Relaxed point defects in Ga2ZnGeN4 (Pmn21)

Each is one defect in a periodic cell, named by the atoms that it adds and removes. Nearby atoms may have rearranged, and its site needn't be the most stable one. Unless it was free, the lattice is the bulk crystal's, which may come from another functional.

Mg in place of one Ga atom (Ga15Ge8MgN32Zn8, charge -1), relaxed in r2SCAN:
64
Lattice="6.3952 5.4794 -5.1858 6.3952 -5.4794 -5.1858 -6.3952 5.4794 -5.1858" pbc="T T T"
N 6.396 4.636 -13.515
Ga 4.801 3.662 -12.961
Ga 7.992 3.663 -12.973
Zn 3.201 6.38 -12.966
N 6.408 1.016 -11.093
N 3.268 0.803 -10.955
N 4.707 3.649 -11.017
N 1.682 3.729 -11.043
N 8.086 3.651 -11.024
N 1.697 9.129 -11.017
N 9.576 0.847 -10.929
N 3.209 6.341 -10.928
Mg 1.605 1.816 -10.385
Ga 4.786 1.808 -10.38
Ga 7.998 1.825 -10.37
Ge 3.183 4.548 -10.383
Zn 0.011 4.579 -10.377
Zn 6.392 4.572 -10.374
Ga 1.608 7.302 -10.378
N 3.203 -1.016 -8.502
N 9.599 -1.006 -8.503
N 3.195 4.475 -8.501
N -1.511 1.825 -8.427
N 1.512 1.828 -8.355
N 4.884 1.83 -8.427
N 7.905 1.83 -8.424
N -1.508 7.314 -8.43
N 1.51 7.31 -8.431
N 6.39 -0.839 -8.342
N -0.002 4.64 -8.331
N 6.396 4.627 -8.343
Ga 4.802 -1.822 -7.778
Ga 7.992 -1.812 -7.766
Ge 0.013 0.948 -7.766
Zn 3.184 0.903 -7.79
Ge 6.39 0.941 -7.777
Ga 1.593 3.643 -7.778
Ga -1.591 3.653 -7.78
Ga 4.796 3.66 -7.784
Ga 7.988 3.661 -7.774
Zn -3.2 6.377 -7.771
Ge 0 6.421 -7.778
Zn 3.197 6.379 -7.783
N 6.326 -4.513 -5.927
N -0.004 0.994 -5.886
N 6.391 1.023 -5.906
N 4.707 -1.829 -5.832
N -1.669 3.629 -5.837
N 4.7 3.645 -5.837
N 1.686 3.655 -5.822
N 3.198 0.842 -5.733
Ga 4.795 -3.671 -5.194
Ge 3.2 -0.94 -5.184
Ga -1.596 1.816 -5.182
Ga 1.597 1.819 -5.182
Ga 4.788 1.822 -5.186
Ge -3.172 4.544 -5.196
Ge 3.196 4.544 -5.186
Zn -0.001 4.584 -5.193
Zn 6.396 4.59 -5.192
N 3.198 -1.019 -3.315
N -1.519 1.833 -3.245
N 1.503 1.829 -3.233
Ge -0.016 0.933 -2.577

Mg in place of one Ga atom (Ga15Ge8MgN32Zn8, charge +1), loosely relaxed in r2SCAN:
64
Lattice="6.3952 5.4794 -5.1858 6.3952 -5.4794 -5.1858 -6.3952 5.4794 -5.1858" pbc="T T T"
N 6.38 4.642 -13.508
Ga 4.776 3.653 -12.963
Ga 7.994 3.665 -12.946
N 6.47 1.012 -11.092
N 3.383 0.755 -10.98
N 4.693 3.611 -11.006
N 8.028 3.663 -10.999
N 1.707 9.125 -11.007
N 9.675 0.854 -10.903
N 3.179 6.29 -10.943
Ga 4.867 1.759 -10.353
Ga 8.047 1.829 -10.359
Ga 1.604 7.279 -10.352
Ge 3.384 4.616 -10.257
Zn 6.41 4.591 -10.311
Zn 0.029 9.826 -10.268
Mg 1.858 1.687 -10.168
N 3.183 -1.006 -8.506
N 3.201 4.475 -8.455
N 9.546 -1.025 -8.441
N 6.356 -0.82 -8.385
N -1.496 1.832 -8.435
N 7.922 1.84 -8.413
N 4.913 1.851 -8.407
N 0 4.646 -8.353
N -1.486 7.318 -8.418
N 1.531 7.311 -8.417
N 1.548 1.823 -8.233
N 6.387 4.687 -8.238
Ga 7.898 -1.898 -7.863
Ga 4.78 -1.795 -7.771
Ge 6.416 0.933 -7.777
Zn 9.606 0.901 -7.805
Ge 0.008 0.952 -7.756
Ga -1.596 3.665 -7.792
Ga 1.562 3.66 -7.754
Ga 7.998 3.669 -7.764
Zn -3.19 6.384 -7.78
Ge 0.018 6.422 -7.771
Zn 3.244 0.878 -7.746
Ga 4.823 3.651 -7.723
Zn 3.218 6.421 -7.741
N 6.58 -3.77 -6.06
N 7.355 -2.388 -6.067
N -0.022 0.968 -5.886
N 6.416 0.977 -5.896
N -1.667 3.597 -5.855
N 4.585 -1.774 -5.846
N 1.7 3.695 -5.824
N 4.72 3.659 -5.788
N 3.213 0.858 -5.741
Ga 1.615 1.832 -5.282
Ga 4.826 -3.547 -5.185
Ge 3.134 -0.904 -5.164
Zn 6.305 -0.934 -5.2
Ga -1.574 1.825 -5.183
Ga 4.797 1.784 -5.166
Ge -3.138 4.514 -5.189
Zn -0.004 4.589 -5.208
Ge 3.2 4.555 -5.141
N 1.556 1.796 -3.378
N 3.187 -1.007 -3.302
N -1.521 1.849 -3.261
Ge 0.047 1.038 -2.65

Mg in place of one Ga atom (Ga15Ge8MgN32Zn8, atomic moments summing to 0.7 μB), loosely relaxed in r2SCAN:
64
Lattice="6.3952 5.4794 -5.1858 6.3952 -5.4794 -5.1858 -6.3952 5.4794 -5.1858" pbc="T T T"
N 6.389 4.65 -13.511
Zn 3.211 6.383 -12.963
Ga 4.788 3.658 -12.931
Ga 8 3.672 -12.947
N 6.465 1.013 -11.093
N 3.378 0.768 -10.972
N 4.708 3.645 -10.99
N 8.035 3.675 -10.998
N 1.711 9.143 -11.005
N 9.651 0.852 -10.905
N 3.215 6.344 -10.933
Ga 4.865 1.803 -10.365
Ga 8.039 1.837 -10.364
Ge 3.173 4.546 -10.355
Ga 1.629 7.285 -10.361
Zn 6.371 4.589 -10.322
Zn 0.035 9.891 -10.29
Mg 1.844 1.676 -10.163
N 3.195 -1.001 -8.506
N 3.211 4.489 -8.464
N 9.554 -1.03 -8.436
N 6.376 -0.819 -8.365
N -1.493 1.834 -8.436
N 7.926 1.846 -8.417
N 4.916 1.851 -8.409
N -1.481 7.323 -8.42
N 1.533 7.324 -8.418
N 0.011 4.646 -8.347
N 6.396 4.666 -8.254
N 1.549 1.827 -8.231
Ga 7.912 -1.914 -7.813
Ga 4.794 -1.797 -7.764
Ge 6.421 0.941 -7.775
Ga -1.584 3.666 -7.789
Ga 1.6 3.676 -7.757
Ga 4.803 3.67 -7.753
Ga 8.003 3.672 -7.763
Zn -3.182 6.387 -7.777
Ge 0.024 6.426 -7.775
Zn 3.221 6.396 -7.769
Zn 3.251 0.889 -7.75
Ge 0.01 0.957 -7.747
N 6.525 -3.883 -6.055
N 7.287 -2.495 -6.058
N -0.006 0.98 -5.882
N 6.426 0.977 -5.893
N -1.648 3.608 -5.851
N 4.59 -1.781 -5.84
N 1.703 3.691 -5.817
N 4.731 3.672 -5.797
N 3.226 0.867 -5.736
Ga 1.617 1.835 -5.272
Ga 4.8 -3.571 -5.187
Zn 6.337 -0.956 -5.199
Ge 3.144 -0.899 -5.163
Ga -1.584 1.81 -5.183
Ga 4.817 1.803 -5.169
Ge -3.124 4.52 -5.192
Zn 0.005 4.59 -5.198
Ge 3.199 4.552 -5.136
N 1.557 1.785 -3.364
N 3.196 -1.006 -3.3
N -1.515 1.858 -3.257
Ge 0.035 1.008 -2.665
